Relaxed structures from a DFT study of Al substituting for Co at the Σ5 (310)[001] symmetric tilt grain boundary in fluorite CoSi2

They can include metastable forms and reference structures, such as a clean host or a free molecule. Learned potentials proposed many of the starting structures, and made any amorphous part.

A slab (AlCo57Si116, net moment 0.7 μB), relaxed in r2SCAN with the first 30 atoms held:
174
Lattice="10.6311 0 0 0 8.4046 0 0 0 37.41" pbc="T T F"
Co 8.067 4.074 16.045
Si 1.344 8.139 16.164
Si 9.346 8.125 16.172
Si 1.404 2.187 16.713
Si 9.239 2.201 16.705
Co 5.44 6.574 16.734
Si 6.723 2.365 16.77
Si 3.931 2.54 16.78
Co 0.066 6.302 16.896
Co 10.599 3.744 17.556
Si 6.369 4.648 17.812
Co 4.032 4.795 17.834
Si 8.862 5.316 17.937
Co 2.718 0.79 18.036
Si 1.79 5.16 17.973
Si 3.649 7.077 18.015
Si 7.239 7.159 17.986
Co 8.003 0.861 18.071
Si 0.05 6.97 18.975
Si 9.291 2.719 19.149
Si 6.713 2.516 19.182
Si 1.285 2.681 19.154
Si 3.923 2.696 19.159
Co 5.461 6.512 19.225
Co 7.825 4.416 19.842
Si 6.624 0.042 19.986
Si 4.031 0.055 19.976
Si 9.226 0.244 19.969
Si 1.411 0.268 19.961
Co 2.617 4.339 19.97
Si 10.623 1.451 6.503
Co 5.286 1.534 6.809
Si 9.371 5.75 6.824
Si 1.227 5.725 6.862
Si 3.937 5.68 6.882
Co 2.613 4.083 7.545
Co 7.977 4.1 7.561
Si 1.392 8.197 7.587
Si 9.22 8.179 7.566
Si 3.965 8.306 7.597
Si 6.633 8.349 7.655
Co 5.323 6.604 8.298
Si 1.301 2.383 8.418
Si 3.968 2.435 8.4
Si 6.642 2.422 8.401
Si 9.284 2.43 8.397
Co -0.001 6.637 8.541
Si 3.978 4.899 9.248
Si 6.645 4.932 9.205
Si 9.268 4.924 9.246
Co 2.662 0.712 9.265
Co 7.988 0.727 9.274
Si 1.341 4.91 9.27
Co 5.308 3.254 10.104
Co 10.616 3.251 10.077
Si 4.024 7.426 10.056
Si 6.633 7.428 10.064
Si 1.349 7.46 10.143
Si 9.289 7.468 10.153
Si 1.318 1.562 10.93
Si 3.993 1.557 10.922
Si 6.642 1.575 10.928
Si 9.313 1.562 10.945
Co 2.695 5.77 10.935
Co 7.941 5.765 10.936
Si 1.345 4.071 11.759
Si 3.99 4.078 11.795
Si 6.628 4.087 11.775
Si 9.278 4.071 11.752
Co 0.015 8.284 11.82
Co 5.321 8.27 11.762
Co 2.665 2.381 12.606
Co 7.961 2.402 12.62
Si 1.354 6.593 12.634
Si 9.294 6.6 12.62
Si 3.992 6.599 12.668
Si 6.652 6.604 12.656
Si 9.287 0.722 13.434
Co 10.615 4.896 13.412
Si 1.37 0.692 13.461
Si 4.013 0.725 13.472
Si 6.625 0.729 13.463
Co 5.31 4.906 13.507
Si 1.278 3.176 14.248
Si 9.323 3.198 14.279
Si 3.928 3.255 14.291
Si 6.682 3.259 14.304
Co 8.011 7.484 14.347
Co 2.678 7.458 14.373
Si 6.72 5.722 15.085
Si 9.321 5.747 15.105
Si 1.323 5.762 15.054
Co 10.623 1.396 15.156
Co 5.31 1.634 15.223
Si 3.959 5.67 15.239
Si 6.65 8.329 15.945
Co 2.46 4.046 15.96
Si 4.025 8.332 15.982
Co 5.304 1.786 20.727
Co 10.596 1.867 20.805
Si 1.344 6.005 20.828
Si 9.253 6.01 20.795
Si 3.959 5.984 20.881
Si 6.673 6.021 21.013
Si 9.23 3.548 21.622
Si 1.319 3.532 21.66
Si 3.98 3.492 21.66
Si 6.6 3.5 21.659
Co 2.647 7.724 21.651
Co 7.992 7.736 21.682
Si 1.311 1.005 22.486
Si 3.984 0.997 22.506
Si 6.616 0.992 22.511
Si 9.291 1.025 22.505
Co 10.59 5.206 22.465
Co 5.289 5.17 22.563
Co 2.649 2.682 23.322
Co 7.939 2.691 23.322
Si 1.322 6.864 23.348
Si 3.953 6.87 23.372
Si 6.625 6.889 23.381
Si 9.284 6.878 23.366
Co 5.293 0.157 24.207
Co 10.617 0.16 24.154
Si 3.951 4.345 24.207
Si 6.629 4.35 24.221
Si 1.298 4.367 24.173
Si 9.284 4.361 24.178
Si 9.277 1.843 25.002
Si 1.302 1.85 24.968
Si 3.988 1.869 25.018
Si 6.619 1.857 25.037
Co 2.637 6.012 25.095
Co 7.942 6.037 25.052
Si 9.263 7.75 25.821
Si 1.346 7.765 25.805
Co 10.622 3.515 25.874
Co 5.291 3.573 25.913
Si 3.969 7.725 25.891
Si 6.589 7.695 25.92
Co 7.949 0.992 26.708
Co 2.63 1.054 26.665
Si 9.305 5.211 26.68
Si 1.308 5.194 26.787
Si 3.881 5.159 26.811
Si 6.688 5.196 26.775
Co 0.007 6.971 27.434
Si 9.318 2.634 27.536
Si 1.265 2.67 27.545
Si 6.711 2.763 27.534
Si 3.952 2.711 27.554
Co 5.228 6.796 27.665
Si 1.244 0.249 28.287
Si 3.992 0.235 28.326
Si 6.674 0.063 28.398
Si 9.237 0.184 28.432
Co 8.157 4.353 28.467
Co 2.461 4.249 28.728
Si 9.366 6.181 29.03
Co 5.415 1.819 29.082
Si 6.52 5.872 29.268
Si 1.265 6.243 29.255
Si 3.751 6.175 29.263
Co 10.57 1.857 29.383
Si 4.205 3.503 29.994
Al 0.117 4.148 29.987
Co 2.563 8.045 29.962
Co 7.908 7.495 30.1
Si 2.053 2.167 30.157
Si 8.619 2.763 30.201
Co 6.533 3.684 30.225
Si 6.75 1.013 30.72
Si 4.143 1.006 30.814
Si 8.286 5.182 30.915

A slab (AlCo57Si116, net moment 0.4 μB), relaxed in r2SCAN with the first 30 atoms held:
174
Lattice="10.6311 0 0 0 8.4046 0 0 0 37.41" pbc="T T F"
Co 8.067 4.074 16.045
Si 1.344 8.139 16.164
Si 9.346 8.125 16.172
Si 1.404 2.187 16.713
Si 9.239 2.201 16.705
Co 5.44 6.574 16.734
Si 6.723 2.365 16.77
Si 3.931 2.54 16.78
Co 0.066 6.302 16.896
Co 10.599 3.744 17.556
Si 6.369 4.648 17.812
Co 4.032 4.795 17.834
Si 8.862 5.316 17.937
Co 2.718 0.79 18.036
Si 1.79 5.16 17.973
Si 3.649 7.077 18.015
Si 7.239 7.159 17.986
Co 8.003 0.861 18.071
Si 0.05 6.97 18.975
Si 9.291 2.719 19.149
Si 6.713 2.516 19.182
Si 1.285 2.681 19.154
Si 3.923 2.696 19.159
Co 5.461 6.512 19.225
Co 7.825 4.416 19.842
Si 6.624 0.042 19.986
Si 4.031 0.055 19.976
Si 9.226 0.244 19.969
Si 1.411 0.268 19.961
Co 2.617 4.339 19.97
Si 10.623 1.451 6.503
Co 5.287 1.533 6.809
Si 9.371 5.75 6.824
Si 1.227 5.724 6.862
Si 3.936 5.681 6.882
Co 2.613 4.083 7.545
Co 7.977 4.1 7.561
Si 1.393 8.198 7.587
Si 9.22 8.179 7.566
Si 3.965 8.306 7.597
Si 6.634 8.349 7.655
Co 5.323 6.604 8.299
Si 1.301 2.383 8.418
Si 3.968 2.435 8.4
Si 6.642 2.421 8.401
Si 9.284 2.43 8.398
Co -0.001 6.637 8.54
Si 3.979 4.899 9.248
Si 6.645 4.932 9.205
Si 9.268 4.924 9.246
Co 2.662 0.712 9.265
Co 7.988 0.727 9.275
Si 1.341 4.91 9.271
Co 5.308 3.254 10.104
Co 10.616 3.251 10.077
Si 4.024 7.426 10.056
Si 6.633 7.428 10.065
Si 1.349 7.46 10.143
Si 9.289 7.468 10.154
Si 1.318 1.562 10.93
Si 3.994 1.557 10.922
Si 6.642 1.575 10.929
Si 9.314 1.562 10.945
Co 2.695 5.77 10.935
Co 7.941 5.765 10.936
Si 1.345 4.071 11.759
Si 3.99 4.078 11.796
Si 6.628 4.087 11.776
Si 9.278 4.071 11.752
Co 0.016 8.284 11.821
Co 5.321 8.27 11.762
Co 2.665 2.381 12.606
Co 7.961 2.402 12.621
Si 1.354 6.593 12.634
Si 9.294 6.6 12.62
Si 3.992 6.599 12.668
Si 6.652 6.604 12.656
Si 9.287 0.722 13.433
Co 10.615 4.896 13.412
Si 1.37 0.693 13.461
Si 4.014 0.725 13.472
Si 6.625 0.729 13.463
Co 5.31 4.906 13.507
Si 1.278 3.176 14.248
Si 9.323 3.198 14.279
Si 3.928 3.255 14.292
Si 6.683 3.259 14.304
Co 8.012 7.484 14.347
Co 2.679 7.458 14.372
Si 6.721 5.722 15.085
Si 9.321 5.747 15.105
Si 1.323 5.762 15.054
Co 10.624 1.396 15.156
Co 5.31 1.635 15.222
Si 3.959 5.67 15.24
Si 6.65 8.329 15.946
Co 2.46 4.046 15.96
Si 4.025 8.332 15.982
Co 5.303 1.788 20.725
Co 10.596 1.863 20.808
Si 1.342 6.003 20.832
Si 9.251 6.012 20.798
Si 3.961 5.981 20.88
Si 6.675 6.022 21.014
Si 9.232 3.544 21.619
Co 2.644 7.732 21.639
Si 1.319 3.529 21.667
Si 3.974 3.487 21.671
Si 6.603 3.496 21.655
Co 7.993 7.736 21.683
Si 1.302 1 22.5
Si 3.981 1.003 22.5
Si 6.618 0.993 22.504
Si 9.299 1.015 22.516
Co 10.583 5.201 22.466
Co 5.296 5.162 22.562
Co 2.639 2.671 23.339
Co 7.946 2.687 23.315
Si 1.3 6.882 23.323
Si 3.971 6.879 23.332
Si 6.639 6.88 23.389
Si 9.278 6.878 23.38
Co 5.301 0.155 24.185
Co 10.61 0.158 24.182
Si 3.962 4.331 24.214
Si 6.638 4.346 24.218
Si 1.289 4.361 24.176
Si 9.279 4.359 24.178
Si 1.295 1.846 25.011
Si 3.977 1.842 25.034
Si 6.632 1.837 25.025
Si 9.265 1.839 25.022
Co 2.638 6.048 24.999
Co 7.953 6.026 25.078
Si 1.324 7.734 25.845
Co 5.33 3.521 25.908
Co 10.581 3.518 25.897
Si 3.971 7.72 25.859
Si 6.612 7.725 25.894
Si 9.258 7.758 25.866
Co 2.63 0.995 26.698
Co 7.931 1.023 26.733
Si 1.275 5.242 26.66
Si 3.991 5.238 26.66
Si 9.266 5.19 26.747
Si 6.662 5.176 26.768
Si 1.285 2.633 27.545
Si 3.991 2.645 27.542
Co 10.612 6.944 27.499
Si 6.598 2.698 27.64
Si 9.287 2.671 27.588
Co 5.285 6.892 27.618
Co 2.642 4.341 28.201
Si 3.894 0.133 28.385
Si 1.281 0.206 28.419
Si 6.615 0.212 28.42
Si 9.26 0.208 28.457
Co 8.011 4.328 28.578
Si 6.651 6.122 29.143
Si 9.326 6.154 29.11
Si 1.197 5.868 29.211
Si 3.868 6.006 29.222
Co 10.614 1.902 29.311
Co 5.166 1.817 29.373
Si 1.497 3.432 29.967
Si 3.832 3.569 29.996
Co 2.493 7.604 30.057
Co 7.914 7.637 30.106
Si 8.724 2.699 30.219
Al 6.358 3.656 30.244
Co 10.139 4.412 30.306
Si 3.659 0.941 30.711
Si 6.852 1.107 30.752
Si 8.05 5.357 31.05
